Relaxed structures: R-3m NaErS2(0001) on P-3m1 Ag2BaS2(10-11)

8 cells of NaErS2(0001) on 3 of Ag2BaS2(10-11), with [5-1-40] along [1-10-1]; the film is strained by +3.9% and −3.7% in the plane and +0.2% along its normal. The learned potential PET-MAD placed the film on the substrate, for up to three pairs of terminations. DFT then relaxed up to 6 Å on each side of the interface, with the rest of the substrate held and the rest of the film rigid, and the same atoms of each slab alone.

The interface (42 Ag, 21 Ba, 24 Er, 24 Na and 90 S atoms), relaxed in r2SCAN+rVV10:
201
Lattice="-6.5289 -8.1296 0 6.5289 -8.1296 0 0 0 56" pbc="T T F"
S -2.177 -12.61 7.069
S 2.175 -12.61 7.069
S -0.001 -4.48 7.069
Ag -0.001 -13.889 7.256
Ba -4.354 -10.46 7.331
Ba -0.001 -10.46 7.331
Ba 4.351 -10.46 7.331
Ag -2.177 -5.76 7.256
Ag 2.175 -5.76 7.256
S -2.179 -8.278 7.697
S 2.174 -8.278 7.697
S -0.002 -0.149 7.697
Ag -4.354 -7.043 8.581
Ag -0.001 -7.043 8.581
Ag 4.352 -7.043 8.581
Ag -2.177 -12.291 9.67
Ag 2.176 -12.291 9.67
Ag 0 -4.162 9.67
S -0.001 -10.953 10.452
S -2.177 -2.824 10.452
S 2.175 -2.824 10.452
Ba -2.179 -8.76 10.779
Ba 2.174 -8.76 10.779
Ba -0.002 -0.631 10.779
S -4.353 -6.5 11.083
S -0.001 -6.5 11.083
S 4.352 -6.5 11.083
Ag 0 -13.301 11.75
Ag -2.176 -5.171 11.75
Ag 2.176 -5.171 11.75
Ag -4.353 -10.559 13.151
Ag 0 -10.559 13.151
Ag 4.353 -10.559 13.151
S -2.176 -9.207 13.862
S 2.176 -9.207 13.862
S 0 -1.077 13.862
Ba -4.353 -6.991 14.12
Ba 0 -6.991 14.12
Ba 4.353 -6.991 14.12
S 0 -12.905 14.379
S -2.176 -4.775 14.379
S 2.176 -4.775 14.379
Ag -2.176 -11.553 15.09
Ag 2.176 -11.553 15.09
Ag 0 -3.424 15.09
Ag -2.176 -8.811 16.491
Ag 2.176 -8.811 16.491
Ag 0 -0.681 16.491
S -4.353 -7.459 17.202
S 0 -7.459 17.202
S 4.353 -7.459 17.202
Ba 0 -13.373 17.46
Ba -2.176 -5.243 17.46
Ba 2.176 -5.243 17.46
S -2.176 -11.157 17.719
S 2.176 -11.157 17.719
S 0 -3.028 17.719
Ag -4.353 -9.806 18.43
Ag 0 -9.806 18.43
Ag 4.353 -9.806 18.43
Ag -4.353 -7.063 19.831
Ag 0 -7.063 19.831
Ag 4.353 -7.063 19.831
S 0 -13.841 20.541
S -2.176 -5.711 20.541
S 2.176 -5.711 20.541
Ba -2.176 -11.625 20.8
Ba 2.176 -11.625 20.8
Ba 0 -3.496 20.8
S -4.353 -9.409 21.058
S 0 -9.409 21.058
S 4.353 -9.409 21.058
Ag 0 -16.187 21.769
Ag -2.176 -8.058 21.769
Ag 2.176 -8.058 21.769
Ag 0 -13.445 23.17
Ag -2.176 -5.315 23.17
Ag 2.176 -5.315 23.17
S 2.16 -12.079 23.82
S -2.167 -12.075 23.894
S 0.033 -3.95 23.868
Ba 4.362 -9.87 24.108
Ba -4.317 -9.794 24.173
Ba -0.019 -9.814 24.152
S 2.193 -7.658 24.378
S -2.147 -7.641 24.381
S -0.035 -15.813 24.472
Ag -4.346 -6.392 24.989
Ag -0.046 -6.309 25.162
Ag 4.376 -6.261 25.171
Ag 2.211 -11.745 26.319
Ag -2.064 -11.42 26.414
Ag -0.088 -3.439 26.369
Ag 2.201 -4.721 27.247
S 4.311 -10.476 27.261
S 0.121 -10.415 27.345
S -4.284 -10.295 27.265
Ba 2.234 -8.203 27.332
S -4.331 -6.124 27.589
Ag -0.022 -12.942 27.724
S 4.31 -6.016 27.75
Ag -2.123 -4.969 27.652
Ba -0.076 -0.103 27.713
S 0.093 -6.091 27.754
Ba -1.803 -8.423 28.888
Na 2.079 -10.983 29.547
Na 1.899 -6.147 29.912
Na 1.765 -2.58 29.859
Na -4.73 -6.309 30.107
S 0.782 -8.439 31.175
S -2.494 -10.439 31.316
S -5.762 -8.473 31.255
S 0.752 -12.482 31.386
S 4.049 -10.495 31.364
S -2.453 -6.447 31.357
S 4.061 -6.396 31.412
S 0.751 -4.378 31.45
Er -0.266 -10.45 32.79
Er 3.015 -8.452 32.771
Er -0.304 -14.531 32.866
Er 3.01 -12.478 32.859
Er -3.545 -8.455 32.864
Er -0.265 -6.425 32.855
Er 3.016 -4.388 32.876
Er -0.306 -2.35 32.855
S -1.297 -12.475 34.344
S -4.591 -10.463 34.349
S 1.929 -10.453 34.321
S -1.306 -8.454 34.322
S 5.207 -8.444 34.334
S -4.587 -6.418 34.332
S 1.943 -6.435 34.34
S -1.319 -4.395 34.358
Na 0.88 -12.507 36.126
Na -2.384 -10.475 36.126
Na 4.145 -10.475 36.126
Na -5.649 -8.442 36.126
Na 0.88 -8.442 36.126
Na -2.384 -6.41 36.126
Na 4.145 -6.41 36.126
Na 0.88 -4.377 36.126
S -0.241 -14.541 37.91
S -0.241 -10.476 37.91
S -3.505 -8.443 37.91
S 3.023 -8.443 37.91
S -0.241 -6.411 37.91
S -3.505 -4.379 37.91
S 3.023 -4.379 37.91
S -0.241 -2.346 37.91
Er -1.295 -12.507 39.405
Er -4.56 -10.475 39.405
Er 1.969 -10.475 39.405
Er -1.296 -8.442 39.405
Er 5.233 -8.442 39.405
Er -4.56 -6.41 39.405
Er 1.969 -6.41 39.405
Er -1.296 -4.377 39.405
S 0.913 -12.507 40.903
S -2.351 -10.475 40.903
S 4.178 -10.475 40.903
S -5.615 -8.442 40.903
S 0.914 -8.442 40.903
S -2.351 -6.41 40.903
S 4.178 -6.41 40.903
S 0.914 -4.378 40.903
Na -0.208 -14.539 42.686
Na -0.208 -10.475 42.686
Na -3.472 -8.442 42.686
Na 3.057 -8.442 42.686
Na -0.208 -6.41 42.686
Na -3.472 -4.377 42.686
Na 3.057 -4.377 42.686
Na -0.208 -2.345 42.686
S -1.298 -12.508 44.464
S -4.536 -10.475 44.473
S 1.992 -10.475 44.473
S -1.298 -8.444 44.464
S 5.231 -8.444 44.464
S -4.536 -6.411 44.473
S 1.993 -6.411 44.473
S -1.298 -4.379 44.464
Er 0.912 -12.509 45.992
Er -2.314 -10.479 46.002
Er 4.215 -10.479 46.002
Er -5.617 -8.445 45.992
Er 0.912 -8.445 45.992
Er -2.314 -6.414 46.002
Er 4.215 -6.414 46.002
Er 0.912 -4.38 45.992
S -0.125 -14.539 47.509
S -0.125 -10.475 47.509
S -0.125 -6.41 47.509
S -0.125 -2.345 47.509
S -3.374 -8.443 47.552
S 3.155 -8.443 47.552
S -3.374 -4.378 47.552
S 3.155 -4.378 47.552
Na -4.43 -10.476 48.923
Na 2.099 -10.476 48.923
Na -4.43 -6.411 48.923
Na 2.099 -6.411 48.923

The strained slab of R-3m NaErS2(0001) alone (24 Er, 24 Na and 48 S atoms), relaxed in r2SCAN+rVV10:
96
Lattice="-6.5289 -8.1296 0 6.5289 -8.1296 0 0 0 33.6" pbc="T T F"
Na 1.844 -10.475 7.343
Na -4.686 -6.411 7.343
Na 1.844 -6.41 7.343
Na 1.843 -2.346 7.344
S 0.787 -12.507 8.709
S -5.742 -8.443 8.709
S 0.788 -8.443 8.709
S 0.787 -4.378 8.709
S -2.457 -10.475 8.75
S 4.072 -10.475 8.75
S -2.457 -6.41 8.75
S 4.072 -6.41 8.75
Er -0.274 -14.54 10.236
Er -0.274 -10.475 10.235
Er -3.495 -8.443 10.228
Er 3.034 -8.443 10.228
Er -0.274 -6.411 10.236
Er -3.495 -4.378 10.228
Er 3.034 -4.378 10.228
Er -0.274 -2.346 10.236
S -1.288 -12.507 11.733
S -4.575 -10.475 11.726
S 1.953 -10.475 11.726
S -1.288 -8.443 11.733
S 5.24 -8.443 11.733
S -4.575 -6.41 11.726
S 1.953 -6.41 11.726
S -1.288 -4.378 11.733
Na 0.9 -12.507 13.52
Na -2.364 -10.475 13.52
Na 4.165 -10.475 13.52
Na -5.629 -8.442 13.52
Na 0.9 -8.442 13.52
Na -2.364 -6.41 13.52
Na 4.165 -6.41 13.52
Na 0.9 -4.377 13.52
S -0.221 -14.54 15.304
S -0.221 -10.476 15.304
S -3.485 -8.443 15.304
S 3.043 -8.443 15.304
S -0.221 -6.411 15.304
S -3.485 -4.378 15.304
S 3.044 -4.378 15.304
S -0.221 -2.346 15.304
Er -1.276 -12.507 16.8
Er -4.54 -10.475 16.8
Er 1.989 -10.475 16.8
Er -1.276 -8.442 16.8
Er 5.253 -8.442 16.8
Er -4.54 -6.41 16.8
Er 1.989 -6.41 16.8
Er -1.275 -4.377 16.8
S 0.934 -12.507 18.297
S -2.331 -10.475 18.297
S 4.198 -10.475 18.297
S -5.596 -8.442 18.297
S 0.934 -8.442 18.297
S -2.331 -6.41 18.297
S 4.198 -6.41 18.297
S 0.933 -4.377 18.297
Na -0.188 -14.539 20.081
Na -0.188 -10.475 20.081
Na -3.452 -8.442 20.081
Na 3.077 -8.442 20.081
Na -0.188 -6.41 20.081
Na -3.452 -4.377 20.081
Na 3.077 -4.377 20.081
Na -0.188 -2.345 20.081
S -1.278 -12.508 21.858
S -4.516 -10.475 21.867
S 2.013 -10.475 21.867
S -1.278 -8.443 21.858
S 5.251 -8.443 21.858
S -4.516 -6.411 21.867
S 2.013 -6.411 21.867
S -1.278 -4.379 21.858
Er 0.932 -12.509 23.386
Er -2.294 -10.479 23.397
Er 4.235 -10.479 23.397
Er -5.597 -8.444 23.386
Er 0.932 -8.444 23.386
Er -2.294 -6.414 23.397
Er 4.235 -6.414 23.397
Er 0.932 -4.38 23.386
S -0.105 -14.539 24.903
S -0.105 -10.475 24.903
S -3.354 -8.443 24.946
S 3.175 -8.443 24.946
S -0.105 -6.41 24.903
S -3.354 -4.378 24.946
S 3.175 -4.378 24.946
S -0.105 -2.345 24.903
Na -4.41 -10.476 26.317
Na 2.119 -10.476 26.317
Na -4.41 -6.411 26.317
Na 2.119 -6.411 26.317
